Relaxed structures from a DFT study of these cases:
- MoO2Cl2 adsorbed on a full inhibitor layer of 1,2-ethanedithiol (bound by ethanedithiol + NH2* → C2H5S2* + NH3; 3.4 per nm²) on amorphous Si3N4 with 4.3 NH2 and 4.3 NH per nm²
- the reaction [C2H4S2]H* + MoO2Cl2 → [C2H4S2]MoO2Cl* + HCl at a full inhibitor layer of 1,2-ethanedithiol (bound by ethanedithiol + NH2* → C2H5S2* + NH3; 3.4 per nm²) on amorphous Si3N4 with 4.3 NH2 and 4.3 NH per nm²
- the reaction N-H* + MoO2Cl2 → N-MoO2Cl* + HCl at a full inhibitor layer of 1,2-ethanedithiol (bound by ethanedithiol + NH2* → C2H5S2* + NH3; 3.4 per nm²) on amorphous Si3N4 with 4.3 NH2 and 4.3 NH per nm²
- MoO2Cl2 adsorbed on a full inhibitor layer of 1,2-ethanedithiol (bound by ethanedithiol + NH2* → C2H5S2* + NH3; 3.4 per nm²), less one molecule per cell, on amorphous Si3N4 with 4.3 NH2 and 4.3 NH per nm²
- the reaction [C2H4S2]H* + MoO2Cl2 → [C2H4S2]MoO2Cl* + HCl at a full inhibitor layer of 1,2-ethanedithiol (bound by ethanedithiol + NH2* → C2H5S2* + NH3; 3.4 per nm²), less one molecule per cell, on amorphous Si3N4 with 4.3 NH2 and 4.3 NH per nm²
- the reaction N-H* + MoO2Cl2 → N-MoO2Cl* + HCl at a full inhibitor layer of 1,2-ethanedithiol (bound by ethanedithiol + NH2* → C2H5S2* + NH3; 3.4 per nm²), less one molecule per cell, on amorphous Si3N4 with 4.3 NH2 and 4.3 NH per nm²

They can include metastable forms and reference structures, such as a clean host or a free molecule. Learned potentials proposed many of the starting structures, and made any amorphous part.

A slab (C8Cl2H40MoN42O2S8Si31), relaxed in r2SCAN+rVV10 with the first 39 atoms held:
134
Lattice="10.7284 0 0 0.5929 10.8538 0 0 0 27.5" pbc="T T F"
H 2.188 4.547 6
H 5.754 2.33 6.18
H 10.494 4.261 6.169
H 3.997 7.335 6.398
H 6.981 8.052 6.417
H 3.483 2.948 6.589
H 6.258 10.457 6.727
H 5.228 4.859 6.786
Si 1.007 4.577 6.898
H 1.956 8.568 7.009
H 10.335 1.802 7.178
N 3.734 6.919 7.282
Si 5.192 1.868 7.478
N 3.711 2.662 7.536
N 8.811 6.255 7.483
H 2.967 10.382 7.474
N 5.474 0.144 7.553
H 8.732 0.884 7.605
H 11.187 8.916 7.608
N 0.959 6.191 7.706
Si 7.428 7.49 7.714
N 8.138 0.096 7.828
Si 4.791 5.75 7.882
Si 2.231 7.385 7.867
N 10.335 8.554 8.019
N 1.193 3.546 8.275
Si 10.277 6.88 8.401
N 3.258 10.443 8.433
Si 10.619 2.415 8.501
N 6.178 6.616 8.522
Si 6.697 0.455 8.707
N 6.376 2.136 8.839
Si 2.889 3.427 8.774
Si 9.291 9.658 8.783
Si 8.696 4.95 8.914
N 7.897 8.588 8.904
N 9.094 3.269 8.985
N 3.942 4.813 9.137
N 2.371 7.853 9.543
Si 2.259 0.8 9.611
N 0.541 1.147 9.563
Si 3.479 9.26 9.635
Si 7.488 3.032 9.85
N 9.799 5.96 9.781
N 7.274 4.743 9.894
N 3.071 2.272 10.008
N 4.981 8.652 10.038
Si 6.642 8.915 10.038
Si 6.421 6.202 10.217
N 7.104 10.528 10.343
N 9.646 10.543 10.304
Si 3.928 5.09 10.822
N 3.413 10.566 10.799
Si 10.526 0.276 10.9
Si 1.97 7.067 11.104
N 7.032 7.59 11.096
N 5.005 6.287 11.231
N 2.303 5.337 11.268
Si 10.037 5.762 11.443
N 7.758 2.475 11.489
Si 8.433 10.325 11.497
Si 3.661 2.453 11.626
N 4.647 3.798 11.635
Si 4.702 7.937 11.637
N 0.965 9.687 11.593
N 11.111 7.064 11.726
N 10.532 4.122 11.809
N 3.034 7.993 12.142
N 4.745 1.249 12.189
Si 4.37 10.696 12.236
N 10.486 1.371 12.28
Si 9.425 2.788 12.301
N 8.962 8.845 12.321
Si 1.446 4.265 12.371
Si 10.64 8.576 12.412
H 4.996 4.076 12.549
N 8.743 6.034 12.526
Si 7.913 7.503 12.545
Si 6.447 1.727 12.568
N 2.234 2.723 12.613
N 5.255 9.266 12.649
Si 2.129 9.36 12.835
N 7.408 0.36 12.893
Si 1.273 1.402 13.248
H 8.553 5.262 13.163
N 2.941 10.829 13.299
H 5.189 9.088 13.651
H 7.944 10.656 13.733
N 9.007 3.33 13.871
N 0.851 8.816 13.856
S 1.341 5.303 14.283
S 6.104 2.836 14.415
H 8.378 2.78 14.445
H 9.835 3.557 14.417
S 6.814 7.551 14.4
H 3.911 1.817 14.646
H 0.961 8.163 14.621
H 6.087 10.708 14.643
H 3.153 3.81 14.835
H 9.661 0.455 14.926
H 7.747 5.367 14.94
H 4.355 5.944 14.85
H 9.71 7.018 15.125
C 4.816 1.815 15.252
S 0.859 1.894 15.282
C 2.685 4.649 15.345
C 7.666 6.327 15.45
C 5.252 0.398 15.556
H 3.582 10.563 15.606
C 3.703 5.717 15.697
C 10.335 0.636 15.765
C 9.006 6.833 15.936
H 3.227 6.648 16.006
H 0.708 10.555 15.999
H 10.603 5.083 16.05
H 6.141 0.383 16.187
H 4.617 2.372 16.169
H 2.208 4.267 16.248
H 6.988 6.192 16.293
H 8.893 7.747 16.521
S 4.578 10.327 16.484
H 8.99 2.052 16.699
O 1.098 7.773 16.734
C 9.586 1.178 16.969
S 4.8 5.131 17.031
S 9.787 5.585 17.028
S 8.998 10.823 17.645
H 10.269 1.482 17.763
H 3.863 5.134 17.995
Mo 0.858 7.12 18.28
H 9.895 10.068 18.299
O 1.697 5.659 18.42
Cl 9.617 7.54 19.446
Cl 2.029 8.562 19.594

A slab (C8Cl2H40MoN42O2S8Si31), relaxed in r2SCAN+rVV10 with the first 39 atoms held:
134
Lattice="10.7284 0 0 0.5929 10.8538 0 0 0 27.5" pbc="T T F"
H 2.188 4.547 6
H 5.754 2.33 6.18
H 10.494 4.261 6.169
H 3.997 7.335 6.398
H 6.981 8.052 6.417
H 3.483 2.948 6.589
H 6.258 10.457 6.727
H 5.228 4.859 6.786
Si 1.007 4.577 6.898
H 1.956 8.568 7.009
H 10.335 1.802 7.178
N 3.734 6.919 7.282
Si 5.192 1.868 7.478
N 3.711 2.662 7.536
N 8.811 6.255 7.483
H 2.967 10.382 7.474
N 5.474 0.144 7.553
H 8.732 0.884 7.605
H 11.187 8.916 7.608
N 0.959 6.191 7.706
Si 7.428 7.49 7.714
N 8.138 0.096 7.828
Si 4.791 5.75 7.882
Si 2.231 7.385 7.867
N 10.335 8.554 8.019
N 1.193 3.546 8.275
Si 10.277 6.88 8.401
N 3.258 10.443 8.433
Si 10.619 2.415 8.501
N 6.178 6.616 8.522
Si 6.697 0.455 8.707
N 6.376 2.136 8.839
Si 2.889 3.427 8.774
Si 9.291 9.658 8.783
Si 8.696 4.95 8.914
N 7.897 8.588 8.904
N 9.094 3.269 8.985
N 3.942 4.813 9.137
N 2.371 7.853 9.543
Si 2.255 0.798 9.615
N 0.537 1.151 9.574
Si 3.478 9.262 9.639
N 9.803 5.95 9.774
Si 7.487 3.031 9.855
N 7.274 4.742 9.895
N 3.081 2.263 9.996
N 4.978 8.652 10.04
Si 6.64 8.915 10.038
Si 6.423 6.202 10.216
N 7.102 10.529 10.342
N 9.644 10.534 10.317
Si 3.938 5.087 10.82
N 3.403 10.565 10.811
Si 10.518 0.289 10.917
Si 1.976 7.068 11.095
N 7.031 7.589 11.093
N 5.007 6.286 11.231
N 2.319 5.342 11.276
Si 10.047 5.762 11.434
N 7.753 2.472 11.499
Si 8.422 10.311 11.507
Si 3.667 2.45 11.612
N 4.665 3.788 11.615
Si 4.708 7.938 11.641
N 0.955 9.709 11.63
N 11.109 7.079 11.677
N 10.544 4.127 11.815
N 3.033 7.991 12.145
N 4.733 1.247 12.207
N 10.485 1.384 12.3
Si 9.427 2.802 12.309
N 8.95 8.833 12.337
Si 4.354 10.693 12.257
Si 1.454 4.268 12.364
Si 10.629 8.565 12.389
H 5.029 4.063 12.524
N 8.756 6.026 12.512
Si 7.904 7.479 12.547
Si 6.438 1.706 12.57
N 2.24 2.72 12.577
N 5.262 9.273 12.641
N 7.375 0.334 12.9
Si 2.12 9.344 12.857
H 8.577 5.252 13.152
Si 1.289 1.424 13.265
N 2.927 10.817 13.335
H 5.305 9.107 13.644
H 3.697 5.907 13.822
H 7.936 10.658 13.766
N 9.001 3.377 13.862
N 0.838 8.73 13.859
S 1.427 5.235 14.302
S 6.125 2.821 14.429
H 8.348 2.861 14.437
H 9.804 3.597 14.448
S 6.758 7.415 14.368
H 1.006 7.91 14.431
H 3.621 4.277 14.529
H 9.216 0.814 14.582
H 3.912 1.83 14.599
C 3.234 5.295 14.6
H 7.614 5.181 14.828
H 9.639 6.664 15.11
S 0.978 2.035 15.283
C 4.734 1.987 15.295
H 9.695 9.241 15.272
C 7.567 6.114 15.385
H 5.931 10.729 15.359
H 1.12 10.519 15.601
C 9.352 0.67 15.652
C 8.924 6.516 15.924
C 0.096 0.591 15.986
C 5.091 0.702 16.027
H 4.409 2.735 16.022
C 3.581 5.856 15.967
H 4.664 5.81 16.105
S 9.022 10.034 16.125
H 3.408 10.843 16.121
H 8.879 1.504 16.173
H 6.871 5.973 16.213
S 3.168 7.623 16.154
H 8.862 7.433 16.506
H 1.897 7.458 16.563
H 5.94 0.841 16.697
H 3.106 5.309 16.781
S 9.663 5.215 16.966
S 3.69 0.24 17.112
H 0.272 0.632 17.06
Cl 6.177 8.256 17.578
H 8.834 5.391 18.012
Cl 2.01 9.471 18.585
Mo 4.179 8.622 18.708
O 3.879 7.076 19.3
O 4.758 9.519 20.004

A slab (C8Cl2H40MoN42O2S8Si31), relaxed in r2SCAN+rVV10 with the first 39 atoms held:
134
Lattice="10.7284 0 0 0.5929 10.8538 0 0 0 27.5" pbc="T T F"
H 2.188 4.547 6
H 5.754 2.33 6.18
H 10.494 4.261 6.169
H 3.997 7.335 6.398
H 6.981 8.052 6.417
H 3.483 2.948 6.589
H 6.258 10.457 6.727
H 5.228 4.859 6.786
Si 1.007 4.577 6.898
H 1.956 8.568 7.009
H 10.335 1.802 7.178
N 3.734 6.919 7.282
Si 5.192 1.868 7.478
N 3.711 2.662 7.536
N 8.811 6.255 7.483
H 2.967 10.382 7.474
N 5.474 0.144 7.553
H 8.732 0.884 7.605
H 11.187 8.916 7.608
N 0.959 6.191 7.706
Si 7.428 7.49 7.714
N 8.138 0.096 7.828
Si 4.791 5.75 7.882
Si 2.231 7.385 7.867
N 10.335 8.554 8.019
N 1.193 3.546 8.275
Si 10.277 6.88 8.401
N 3.258 10.443 8.433
Si 10.619 2.415 8.501
N 6.178 6.616 8.522
Si 6.697 0.455 8.707
N 6.376 2.136 8.839
Si 2.889 3.427 8.774
Si 9.291 9.658 8.783
Si 8.696 4.95 8.914
N 7.897 8.588 8.904
N 9.094 3.269 8.985
N 3.942 4.813 9.137
N 2.371 7.853 9.543
Si 2.257 0.799 9.614
N 0.54 1.151 9.572
Si 3.474 9.262 9.638
N 9.806 5.95 9.775
Si 7.487 3.03 9.855
N 7.273 4.74 9.894
N 3.084 2.264 9.996
N 4.976 8.653 10.034
Si 6.637 8.917 10.034
Si 6.421 6.199 10.216
N 7.101 10.528 10.34
N 9.643 10.543 10.313
Si 3.933 5.088 10.82
N 3.405 10.567 10.81
Si 10.521 0.286 10.913
Si 1.969 7.07 11.1
N 7.021 7.593 11.092
N 5.005 6.285 11.231
N 2.313 5.342 11.273
Si 10.044 5.761 11.437
N 7.755 2.466 11.5
Si 8.423 10.321 11.501
Si 3.664 2.449 11.613
N 4.659 3.789 11.618
Si 4.707 7.938 11.634
N 0.959 9.701 11.616
N 11.103 7.079 11.695
N 10.539 4.126 11.826
N 3.034 7.992 12.145
N 4.735 1.249 12.209
N 10.481 1.377 12.297
Si 9.427 2.795 12.316
N 8.947 8.84 12.328
Si 4.357 10.694 12.255
Si 1.453 4.266 12.366
Si 10.628 8.575 12.402
H 5.025 4.07 12.525
N 8.736 6.022 12.495
Si 7.904 7.487 12.537
Si 6.436 1.717 12.572
N 2.234 2.713 12.575
N 5.264 9.27 12.639
N 7.383 0.346 12.905
Si 2.122 9.35 12.853
H 8.545 5.257 13.142
Si 1.281 1.415 13.26
N 2.933 10.818 13.332
H 5.293 9.099 13.642
H 7.827 10.601 13.709
H 3.692 5.973 13.839
N 8.997 3.359 13.874
N 0.836 8.776 13.86
S 1.44 5.233 14.298
S 6.128 2.839 14.429
H 9.807 3.591 14.446
S 6.793 7.43 14.381
H 8.37 2.811 14.45
H 3.658 4.313 14.483
H 0.972 8.022 14.521
H 3.879 1.926 14.592
C 3.247 5.319 14.593
H 9.815 6.77 14.788
H 8.962 0.679 14.998
H 7.845 5.321 15.012
H 5.818 10.744 15.239
S 0.954 2.033 15.272
C 4.716 2.021 15.281
C 7.815 6.322 15.442
H 0.988 10.524 15.598
C 9.204 6.881 15.684
C 5.034 0.694 15.955
C 9.328 0.789 16.021
H 4.432 2.751 16.043
C 3.582 5.833 15.981
H 9.17 7.937 15.954
H 3.358 10.806 16.048
C 0.103 0.614 16.062
H 4.669 5.839 16.105
S 3.064 7.563 16.253
H 9.039 1.777 16.385
H 7.25 6.274 16.372
H 5.905 0.762 16.609
H 1.809 7.29 16.685
H 3.142 5.222 16.77
S 3.634 0.229 17.039
S 10.117 5.976 16.977
S 9.036 10.377 16.981
H 0.465 0.624 17.09
Cl 6.108 8.25 17.587
H 9.436 6.491 18.019
H 9.511 10.722 18.191
Cl 1.953 9.456 18.622
Mo 4.133 8.636 18.744
O 3.868 7.122 19.423
O 4.722 9.613 19.977

A slab (C8H40N42S8Si31), relaxed in r2SCAN+rVV10 with the first 39 atoms held:
129
Lattice="10.7284 0 0 0.5929 10.8538 0 0 0 25" pbc="T T F"
H 2.188 4.547 6
H 5.754 2.33 6.18
H 10.494 4.261 6.169
H 3.997 7.335 6.398
H 6.981 8.052 6.418
H 3.483 2.948 6.589
H 6.258 10.457 6.727
H 5.228 4.859 6.786
Si 1.007 4.577 6.898
H 1.956 8.568 7.009
H 10.335 1.802 7.179
N 3.734 6.919 7.282
Si 5.192 1.868 7.478
N 3.711 2.662 7.536
N 8.811 6.255 7.483
H 2.967 10.382 7.474
N 5.474 0.144 7.553
H 8.732 0.884 7.606
H 11.187 8.916 7.608
N 0.959 6.191 7.706
Si 7.428 7.49 7.714
N 8.138 0.096 7.828
Si 4.791 5.75 7.882
Si 2.231 7.385 7.867
N 10.335 8.554 8.019
N 1.193 3.546 8.275
Si 10.277 6.88 8.401
N 3.258 10.443 8.433
Si 10.619 2.415 8.501
N 6.178 6.616 8.522
Si 6.697 0.455 8.707
N 6.376 2.136 8.839
Si 2.889 3.427 8.774
Si 9.291 9.658 8.783
Si 8.696 4.95 8.914
N 7.897 8.588 8.904
N 9.094 3.269 8.985
N 3.942 4.813 9.137
N 2.371 7.853 9.543
Si 2.254 0.797 9.614
N 0.537 1.15 9.573
Si 3.479 9.261 9.637
Si 7.489 3.032 9.849
N 9.796 5.955 9.776
N 7.273 4.742 9.893
N 3.08 2.262 9.993
N 4.981 8.654 10.042
Si 6.644 8.914 10.041
Si 6.424 6.202 10.218
N 7.103 10.528 10.346
N 9.645 10.536 10.316
Si 3.935 5.089 10.822
N 3.402 10.563 10.808
Si 10.521 0.285 10.916
Si 1.97 7.067 11.097
N 7.036 7.589 11.1
N 5.009 6.286 11.233
N 2.315 5.342 11.281
Si 10.037 5.761 11.436
N 7.759 2.474 11.489
Si 8.428 10.317 11.508
Si 3.666 2.448 11.608
N 4.662 3.788 11.611
Si 4.707 7.936 11.64
N 0.954 9.698 11.618
N 11.102 7.078 11.677
N 10.529 4.117 11.792
N 3.032 7.99 12.143
N 4.741 1.245 12.193
Si 4.362 10.694 12.248
N 10.491 1.376 12.303
Si 9.428 2.794 12.306
N 8.953 8.84 12.348
Si 1.439 4.258 12.355
Si 10.633 8.562 12.402
H 5.013 4.063 12.526
N 8.747 6.026 12.525
Si 6.444 1.724 12.557
N 2.238 2.717 12.572
Si 7.906 7.486 12.56
N 5.258 9.267 12.65
Si 2.123 9.351 12.841
N 7.394 0.356 12.898
H 8.587 5.258 13.178
Si 1.295 1.419 13.266
N 2.933 10.818 13.321
H 5.232 9.093 13.654
H 7.952 10.67 13.755
N 9.016 3.35 13.871
N 0.854 8.75 13.859
H 3.446 6.223 14.129
S 1.275 5.195 14.279
H 8.352 2.838 14.439
S 6.105 2.882 14.377
S 6.783 7.479 14.407
H 9.83 3.539 14.453
H 3.574 4.479 14.479
H 1.025 8.004 14.527
H 3.881 1.929 14.623
H 9.261 0.72 14.715
C 3.037 5.402 14.723
H 6.088 10.818 14.721
H 7.491 5.188 14.852
H 9.605 6.545 15.144
C 4.78 1.936 15.236
S 1.023 1.994 15.308
C 7.501 6.12 15.414
H 9.756 9.151 15.367
C 5.22 0.536 15.609
H 1.239 10.458 15.586
H 3.61 10.537 15.588
C 9.46 0.575 15.777
C 0.225 0.51 16.023
C 8.883 6.427 15.956
H 4.567 2.527 16.13
H 6.103 0.558 16.248
C 3.187 5.689 16.207
H 6.788 6.01 16.234
H 9.008 1.406 16.322
S 9.182 9.923 16.307
H 4.242 5.877 16.421
S 4.559 10.457 16.542
H 8.883 7.336 16.554
H 2.862 4.839 16.809
S 2.311 7.18 16.792
S 9.554 5.063 16.969
H 1.112 6.588 16.977
H 0.463 0.523 17.087
H 8.779 5.285 18.045

A slab (C8Cl2H40MoN42O2S8Si31), relaxed in r2SCAN+rVV10 with the first 39 atoms held:
134
Lattice="10.7284 0 0 0.5929 10.8538 0 0 0 27.5" pbc="T T F"
H 2.188 4.547 6
H 5.754 2.33 6.18
H 10.494 4.261 6.169
H 3.997 7.335 6.398
H 6.981 8.052 6.417
H 3.483 2.948 6.589
H 6.258 10.457 6.727
H 5.228 4.859 6.786
Si 1.007 4.577 6.898
H 1.956 8.568 7.009
H 10.335 1.802 7.178
N 3.734 6.919 7.282
Si 5.192 1.868 7.478
N 3.711 2.662 7.536
N 8.811 6.255 7.483
H 2.967 10.382 7.474
N 5.474 0.144 7.553
H 8.732 0.884 7.605
H 11.187 8.916 7.608
N 0.959 6.191 7.706
Si 7.428 7.49 7.714
N 8.138 0.096 7.828
Si 4.791 5.75 7.882
Si 2.231 7.385 7.867
N 10.335 8.554 8.019
N 1.193 3.546 8.275
Si 10.277 6.88 8.401
N 3.258 10.443 8.433
Si 10.619 2.415 8.501
N 6.178 6.616 8.522
Si 6.697 0.455 8.707
N 6.376 2.136 8.839
Si 2.889 3.427 8.774
Si 9.291 9.658 8.783
Si 8.696 4.95 8.914
N 7.897 8.588 8.904
N 9.094 3.269 8.985
N 3.942 4.813 9.137
N 2.371 7.853 9.543
Si 2.253 0.795 9.611
N 0.534 1.139 9.566
Si 3.482 9.258 9.633
Si 7.488 3.036 9.847
N 9.796 5.973 9.787
N 7.273 4.746 9.89
N 3.081 2.259 9.99
N 4.98 8.65 10.037
Si 6.641 8.917 10.04
Si 6.424 6.206 10.219
N 7.106 10.529 10.344
N 9.646 10.507 10.315
Si 3.927 5.09 10.821
N 3.397 10.558 10.809
Si 10.513 0.272 10.903
Si 1.968 7.06 11.102
N 7.029 7.597 11.108
N 5.004 6.285 11.225
N 2.298 5.333 11.259
N 7.758 2.491 11.483
Si 10.029 5.769 11.451
Si 8.424 10.299 11.511
Si 3.661 2.441 11.608
N 4.631 3.795 11.634
Si 4.715 7.933 11.642
N 0.949 9.689 11.64
N 0.386 7.072 11.747
N 10.515 4.118 11.77
N 3.033 7.983 12.14
N 4.748 1.252 12.185
Si 4.377 10.702 12.238
N 10.462 1.371 12.272
Si 9.416 2.798 12.288
Si 1.428 4.229 12.324
Si 10.633 8.566 12.443
N 8.965 8.832 12.367
N 2.206 2.677 12.548
H 4.995 4.064 12.546
N 8.742 6.033 12.539
Si 6.454 1.729 12.558
Si 7.894 7.493 12.577
N 5.252 9.277 12.629
Si 2.161 9.356 12.818
N 7.358 0.331 12.869
Si 1.25 1.395 13.223
H 8.518 5.262 13.166
N 2.938 10.827 13.307
H 5.341 9.13 13.632
H 8.2 10.833 13.784
N 9.068 3.322 13.868
N 0.903 8.763 13.92
S 1.306 5.045 14.281
S 6.161 2.878 14.367
H 9.828 3.776 14.361
S 6.708 7.462 14.355
H 8.445 2.837 14.499
H 3.431 3.908 14.456
H 3.595 5.671 14.631
H 4.017 1.766 14.684
H 6.305 10.731 14.848
C 3.01 4.798 14.919
H 8.66 6.281 15.223
C 4.928 1.858 15.276
H 10.045 0.246 15.436
S 0.957 1.311 15.373
H 7.125 5.465 15.626
C 7.636 6.427 15.564
C 5.444 0.5 15.703
O 2.762 7.517 15.715
Mo 1.203 8.178 15.728
Cl 9.448 10.48 15.738
H 3.83 10.507 15.847
H 0.405 3.549 16.143
H 4.709 2.467 16.154
O 10.785 7.024 16.2
H 6.339 0.606 16.318
H 9.728 2.462 16.265
C 10.803 2.55 16.417
C 2.96 4.653 16.434
H 2.702 3.629 16.711
S 4.832 10.476 16.744
H 2.217 5.314 16.879
H 4.591 6.281 16.891
C 7.62 7.141 16.904
H 8.217 8.052 16.867
S 4.572 4.974 17.208
H 6.606 7.425 17.189
Cl 1.42 9.584 17.517
H 9.5 6.022 17.811
C 0.438 2.209 17.857
H 1.516 2.072 17.969
H 10.691 1.283 18.174
S 8.224 6.064 18.232
H 9.413 3.505 18.815
S 10.743 3.55 19.003

A slab (C8ClH39MoN42O2S8Si31), relaxed in r2SCAN+rVV10 with the first 39 atoms held:
132
Lattice="10.7284 0 0 0.5929 10.8538 0 0 0 27.5" pbc="T T F"
H 2.188 4.547 6
H 5.754 2.33 6.18
H 10.494 4.261 6.169
H 3.997 7.335 6.398
H 6.981 8.052 6.417
H 3.483 2.948 6.589
H 6.258 10.457 6.727
H 5.228 4.859 6.786
Si 1.007 4.577 6.898
H 1.956 8.568 7.009
H 10.335 1.802 7.178
N 3.734 6.919 7.282
Si 5.192 1.868 7.478
N 3.711 2.662 7.536
N 8.811 6.255 7.483
H 2.967 10.382 7.474
N 5.474 0.144 7.553
H 8.732 0.884 7.605
H 11.187 8.916 7.608
N 0.959 6.191 7.706
Si 7.428 7.49 7.714
N 8.138 0.096 7.828
Si 4.791 5.75 7.882
Si 2.231 7.385 7.867
N 10.335 8.554 8.019
N 1.193 3.546 8.275
Si 10.277 6.88 8.401
N 3.258 10.443 8.433
Si 10.619 2.415 8.501
N 6.178 6.616 8.522
Si 6.697 0.455 8.707
N 6.376 2.136 8.839
Si 2.889 3.427 8.774
Si 9.291 9.658 8.783
Si 8.696 4.95 8.914
N 7.897 8.588 8.904
N 9.094 3.269 8.985
N 3.942 4.813 9.137
N 2.371 7.853 9.543
Si 2.26 0.798 9.612
N 0.542 1.145 9.56
Si 3.486 9.258 9.629
N 9.796 5.965 9.782
Si 7.49 3.032 9.85
N 7.274 4.743 9.893
N 3.077 2.265 10.001
N 4.983 8.646 10.035
Si 6.644 8.915 10.042
Si 6.424 6.202 10.219
N 7.103 10.53 10.344
N 9.644 10.537 10.311
Si 3.929 5.085 10.825
N 3.416 10.558 10.8
Si 10.521 0.29 10.895
Si 1.974 7.057 11.098
N 7.028 7.594 11.106
N 5.005 6.283 11.229
N 2.307 5.334 11.291
Si 10.028 5.76 11.445
N 7.762 2.477 11.487
Si 8.425 10.333 11.506
Si 3.655 2.447 11.625
N 4.642 3.791 11.628
Si 4.718 7.932 11.64
N 0.966 9.689 11.582
N 11.109 7.077 11.701
N 10.514 4.113 11.779
N 3.033 7.983 12.146
N 4.75 1.256 12.2
Si 4.388 10.701 12.233
N 10.484 1.37 12.276
Si 9.426 2.786 12.302
N 8.96 8.851 12.334
Si 1.423 4.239 12.358
Si 10.626 8.573 12.36
H 5.003 4.063 12.54
N 8.736 6.037 12.525
Si 6.452 1.743 12.571
N 2.216 2.698 12.588
Si 7.898 7.504 12.57
N 5.265 9.272 12.63
Si 2.157 9.37 12.79
N 7.394 0.364 12.895
H 8.539 5.282 13.178
Si 1.266 1.389 13.259
N 2.953 10.819 13.287
H 5.298 9.113 13.635
H 8.017 10.709 13.767
N 9.069 3.294 13.885
N 0.867 8.791 13.852
S 1.141 5.106 14.282
S 6.143 2.935 14.357
H 9.821 3.74 14.398
S 6.799 7.55 14.404
H 8.45 2.794 14.507
H 3.503 4.57 14.527
H 3.968 1.891 14.737
H 3.188 6.312 14.661
H 6.198 10.826 14.799
C 2.833 5.321 14.953
H 8.658 6.16 15.126
C 4.9 1.955 15.299
S 1.089 1.22 15.38
H 7.078 5.375 15.398
C 7.637 6.306 15.476
C 5.421 0.584 15.685
Mo 0.523 8.796 15.716
H 3.832 10.534 16.01
O 10.578 7.286 16.091
H 6.369 0.673 16.217
H 4.723 2.563 16.188
H 0.295 3.361 16.219
H 9.744 2.118 16.278
Cl 9.553 10.236 16.319
C 10.802 2.317 16.438
C 2.771 5.188 16.464
O 1.987 8.913 16.556
H 2.549 4.156 16.746
S 4.913 10.53 16.81
H 1.993 5.826 16.887
C 7.66 6.802 16.907
H 4.308 6.905 17.004
H 8.254 7.708 17.006
S 4.362 5.581 17.242
H 6.657 7.018 17.271
H 9.59 5.606 17.57
C 0.485 1.944 17.857
H 1.561 2.078 17.992
S 8.319 5.499 17.985
H 0.264 0.896 18.063
H 9.178 2.625 18.891
S 10.449 2.996 19.121

A slab (C8Cl2H40MoN42O2S8Si31), relaxed in r2SCAN+rVV10 with the first 39 atoms held:
134
Lattice="10.7284 0 0 0.5929 10.8538 0 0 0 27.5" pbc="T T F"
H 2.188 4.547 6
H 5.754 2.33 6.18
H 10.494 4.261 6.169
H 3.997 7.335 6.398
H 6.981 8.052 6.417
H 3.483 2.948 6.589
H 6.258 10.457 6.727
H 5.228 4.859 6.786
Si 1.007 4.577 6.898
H 1.956 8.568 7.009
H 10.335 1.802 7.178
N 3.734 6.919 7.282
Si 5.192 1.868 7.478
N 3.711 2.662 7.536
N 8.811 6.255 7.483
H 2.967 10.382 7.474
N 5.474 0.144 7.553
H 8.732 0.884 7.605
H 11.187 8.916 7.608
N 0.959 6.191 7.706
Si 7.428 7.49 7.714
N 8.138 0.096 7.828
Si 4.791 5.75 7.882
Si 2.231 7.385 7.867
N 10.335 8.554 8.019
N 1.193 3.546 8.275
Si 10.277 6.88 8.401
N 3.258 10.443 8.433
Si 10.619 2.415 8.501
N 6.178 6.616 8.522
Si 6.697 0.455 8.707
N 6.376 2.136 8.839
Si 2.889 3.427 8.774
Si 9.291 9.658 8.783
Si 8.696 4.95 8.914
N 7.897 8.588 8.904
N 9.094 3.269 8.985
N 3.942 4.813 9.137
N 2.371 7.853 9.543
Si 2.254 0.798 9.613
N 0.538 1.152 9.574
Si 3.478 9.261 9.639
N 9.797 5.955 9.776
Si 7.487 3.032 9.851
N 7.274 4.742 9.895
N 3.079 2.263 9.996
N 4.98 8.654 10.041
Si 6.643 8.914 10.041
Si 6.426 6.203 10.219
N 7.105 10.529 10.344
N 9.648 10.537 10.313
Si 3.936 5.087 10.82
N 3.4 10.566 10.81
Si 10.522 0.285 10.915
Si 1.972 7.065 11.094
N 7.032 7.591 11.102
N 5.009 6.284 11.234
N 2.315 5.339 11.271
Si 10.036 5.764 11.437
N 7.753 2.472 11.493
Si 8.429 10.314 11.504
Si 3.662 2.45 11.611
N 4.66 3.788 11.617
Si 4.709 7.936 11.64
N 0.96 9.703 11.627
N 11.105 7.077 11.679
N 10.53 4.124 11.801
N 3.033 7.986 12.14
N 4.734 1.246 12.2
Si 4.358 10.692 12.248
N 10.484 1.381 12.299
Si 9.422 2.8 12.307
N 8.96 8.839 12.329
Si 1.439 4.269 12.356
Si 10.635 8.564 12.397
H 5.02 4.061 12.528
N 8.746 6.028 12.524
Si 6.441 1.707 12.559
N 2.233 2.721 12.578
Si 7.913 7.493 12.559
N 5.251 9.27 12.649
N 7.379 0.336 12.895
Si 2.125 9.339 12.852
H 8.587 5.264 13.182
Si 1.283 1.423 13.263
N 2.932 10.815 13.335
H 5.216 9.064 13.647
H 3.69 5.757 13.819
H 7.967 10.669 13.768
N 9.008 3.37 13.865
N 0.846 8.746 13.861
S 1.367 5.25 14.276
S 6.132 2.825 14.412
H 9.824 3.6 14.43
S 6.821 7.539 14.407
H 3.878 1.945 14.549
H 8.376 2.852 14.46
H 0.997 7.977 14.505
H 9.268 0.744 14.593
C 3.163 5.245 14.629
H 3.484 4.203 14.651
H 7.347 5.195 14.781
H 5.959 10.75 14.97
C 4.73 1.974 15.226
S 0.99 2.009 15.295
H 9.529 6.339 15.33
H 9.739 9.157 15.321
C 7.376 6.094 15.392
H 3.456 10.596 15.497
H 1.177 10.478 15.607
C 9.397 0.603 15.665
C 5.066 0.591 15.756
S 3.593 7.719 15.851
C 0.144 0.541 16.001
C 3.494 5.883 15.962
H 4.469 2.633 16.058
C 8.723 6.261 16.063
H 8.919 1.441 16.176
H 6.596 5.999 16.152
S 9.068 9.974 16.154
H 4.474 5.537 16.293
H 5.866 0.618 16.495
S 4.194 10.775 16.622
H 2.76 5.628 16.728
H 8.758 7.144 16.702
H 0.321 0.583 17.077
S 9.128 4.787 17.059
Mo 4.574 8.341 17.905
H 8.228 5.015 18.03
O 5.056 6.754 18.243
Cl 0.711 7.07 18.266
Cl 6.475 9.498 18.466
H 1.615 7.897 18.69
O 3.312 8.73 18.972
